Relaxed structures: Ia-3 Tm2O3(110) on R-3m RbLaO2(10-11)

2 cells of Tm2O3(110) on 6 of RbLaO2(10-11), with [1-11] along [2-31-1]; the film is strained by +0.6% and −3.9% in the plane and +1.8% along its normal. The learned potential PET-MAD placed the film on the substrate, for up to three pairs of terminations. DFT then relaxed up to 6 Å on each side of the interface, with the rest of the substrate held and the rest of the film rigid, and the same atoms of each slab alone.

The strained slab of Ia-3 Tm2O3(110) alone (120 O and 80 Tm atoms), relaxed in r2SCAN+rVV10:
200
Lattice="-5.5835 -6.5785 0 11.1671 -13.157 0 0 0 30.72" pbc="T T F"
O 3.415 -16.313 6.803
O 5.883 -11.193 6.848
O -2.493 -7.904 6.848
O 0.623 -6.445 6.803
Tm 8.937 -14.172 6.866
O 10.322 -12.554 6.931
Tm 0.561 -10.883 6.866
O 1.946 -9.264 6.931
O 7.298 -15.517 6.97
O 4.506 -5.649 6.97
Tm 5.202 -15.283 7.079
Tm 3.842 -10.4 7.095
Tm -4.534 -7.11 7.095
Tm 2.41 -5.415 7.079
O 2.247 -11.998 7.211
O 4.904 -8.616 7.179
O -3.472 -5.327 7.179
O -0.544 -2.13 7.211
Tm 6.949 -9.344 7.288
Tm -1.426 -6.055 7.288
Tm 9.422 -11.319 8.427
Tm 1.047 -8.03 8.427
O 4.775 -13.795 8.464
O 1.983 -3.927 8.464
O 8.124 -13.174 8.553
O -0.252 -9.885 8.553
Tm 7.59 -17.015 8.683
Tm 4.798 -7.148 8.683
O 5.412 -16.468 8.805
O 1.332 -14.3 8.784
Tm 6.142 -12.113 8.785
Tm -2.233 -8.824 8.785
O 2.621 -6.6 8.805
O -1.46 -4.432 8.784
Tm 2.866 -12.873 9.107
O 4.193 -11.053 9.114
O 7.467 -10.415 9.113
O -4.182 -7.764 9.114
O -0.908 -7.126 9.113
Tm 0.074 -3.005 9.107
Tm 5.309 -14.951 10.429
Tm 2.517 -5.083 10.429
O 7.437 -15.657 10.543
O 9.991 -12.12 10.474
O 1.616 -8.831 10.474
O 4.903 -8.526 10.501
O 4.645 -5.789 10.543
O -3.472 -5.237 10.501
Tm 8.488 -13.794 10.656
Tm 0.112 -10.505 10.656
Tm 7.044 -8.918 10.687
Tm -1.331 -5.628 10.687
O 6.322 -13.075 10.802
O 1.946 -11.712 10.768
O -2.053 -9.786 10.802
O -0.846 -1.844 10.768
O 3.267 -14.259 10.862
Tm 3.45 -10.034 10.921
Tm -4.926 -6.745 10.921
O 0.475 -4.392 10.862
O 7.615 -10.402 12.204
O -0.76 -7.113 12.204
Tm 7.337 -16.995 12.279
O 5.263 -15.991 12.317
Tm 4.545 -7.127 12.279
O 2.472 -6.123 12.317
O 4.3 -11.444 12.409
O -4.076 -8.155 12.409
Tm 4.053 -17.835 12.525
Tm 2.657 -12.904 12.522
Tm 1.261 -7.968 12.525
Tm -0.135 -3.036 12.522
O 6.597 -7.781 12.636
O -1.778 -4.492 12.636
O 8.426 -13.1 12.732
O 0.05 -9.81 12.732
O 6.074 -18.691 12.843
Tm 6.353 -12.099 12.767
Tm -2.023 -8.809 12.767
O 3.283 -8.823 12.843
Tm 7.449 -9.173 14.127
Tm -0.926 -5.884 14.127
O 2.056 -11.551 14.201
O -0.735 -1.683 14.201
O 7.364 -16.043 14.257
O 3.376 -14.075 14.291
O 4.572 -6.175 14.257
O 0.584 -4.207 14.291
Tm 5.211 -15.287 14.413
Tm 3.845 -10.293 14.364
Tm -4.531 -7.003 14.364
Tm 2.419 -5.42 14.413
O 6.262 -13.427 14.498
O 5.988 -10.681 14.527
O -2.113 -10.138 14.498
O -2.387 -7.392 14.527
O 3.69 -16.963 14.559
O 0.898 -7.096 14.559
Tm 8.409 -14.148 14.655
Tm 0.033 -10.858 14.655
O 6.175 -18.704 15.927
O 3.383 -8.836 15.927
Tm 2.433 -12.961 15.968
O 6.707 -8.235 15.986
O -1.668 -4.946 15.986
Tm -0.359 -3.093 15.968
O 8.291 -12.623 16.223
O -0.084 -9.334 16.223
Tm 7.54 -17.015 16.252
Tm 6.147 -12.081 16.251
O 4.004 -11.544 16.278
Tm -2.228 -8.792 16.251
Tm 4.748 -7.147 16.252
O 1.212 -1.676 16.278
Tm 4.273 -17.779 16.534
O 5.582 -15.928 16.517
Tm 1.481 -7.911 16.534
O 2.79 -6.06 16.517
O 8.906 -15.328 16.577
O 0.531 -12.039 16.577
Tm 3.882 -10.018 17.845
Tm -4.493 -6.729 17.845
O 3.017 -13.773 17.945
O 0.226 -3.905 17.945
O 6.305 -13.48 17.976
O 6.031 -10.733 18.002
O -2.071 -10.19 17.976
O -2.345 -7.444 18.002
Tm 8.447 -13.871 18.137
Tm 0.071 -10.582 18.137
Tm 7.08 -8.871 18.091
Tm -1.295 -5.582 18.091
O 3.332 -16.664 18.213
O 4.928 -8.122 18.247
O 0.54 -6.796 18.213
O -3.447 -4.833 18.247
O 10.235 -12.612 18.3
O 1.86 -9.323 18.3
Tm 4.841 -14.985 18.376
Tm 2.049 -5.117 18.376
O 8.979 -15.353 19.723
O 0.604 -12.063 19.723
Tm 5.932 -12.05 19.817
Tm -2.444 -8.76 19.817
O 5.68 -16.377 19.941
O 3.861 -11.041 19.853
O -4.514 -7.752 19.853
O 2.888 -6.509 19.941
Tm 4.041 -17.832 20.046
Tm 2.646 -12.924 20.044
Tm 1.249 -7.964 20.046
Tm -0.146 -3.057 20.044
O 7.983 -12.723 20.138
O -0.392 -9.434 20.138
Tm 7.739 -17.067 20.278
O 1.452 -14.801 20.295
Tm 4.947 -7.199 20.278
O -1.34 -4.933 20.295
O 4.686 -13.783 20.389
O 1.894 -3.915 20.389
Tm 8.786 -14.078 21.702
Tm 0.41 -10.788 21.702
O 3.441 -16.541 21.834
O 10.331 -12.453 21.823
O 1.955 -9.164 21.823
O 0.649 -6.673 21.834
O 5.972 -11.127 21.878
O -2.403 -7.838 21.878
Tm 5.184 -15.235 22.043
Tm 3.803 -10.368 22.022
Tm -4.572 -7.079 22.022
Tm 2.392 -5.367 22.043
O 7.346 -15.656 22.1
O 2.268 -12.075 22.122
O 4.882 -8.479 22.138
O 4.554 -5.788 22.1
O -3.494 -5.19 22.138
O -0.524 -2.207 22.122
Tm 7.032 -9.178 22.432
Tm -1.343 -5.888 22.432
O 4.66 -13.746 23.538
O 1.868 -3.878 23.538
O 8.058 -13.179 23.568
Tm 9.358 -11.333 23.584
O -0.317 -9.89 23.568
Tm 0.983 -8.043 23.584
Tm 7.506 -16.972 23.756
Tm 6.144 -12.063 23.842
Tm -2.232 -8.774 23.842
Tm 4.715 -7.104 23.756
O 5.447 -16.666 23.997
O 2.655 -6.798 23.997
O 1.216 -14.136 24.056
Tm 2.886 -12.793 24.061
O 4.099 -11.002 24.141
O -4.277 -7.712 24.141
O -1.576 -4.268 24.056
Tm 0.094 -2.925 24.061
O 7.508 -10.444 24.174
O -0.867 -7.155 24.174
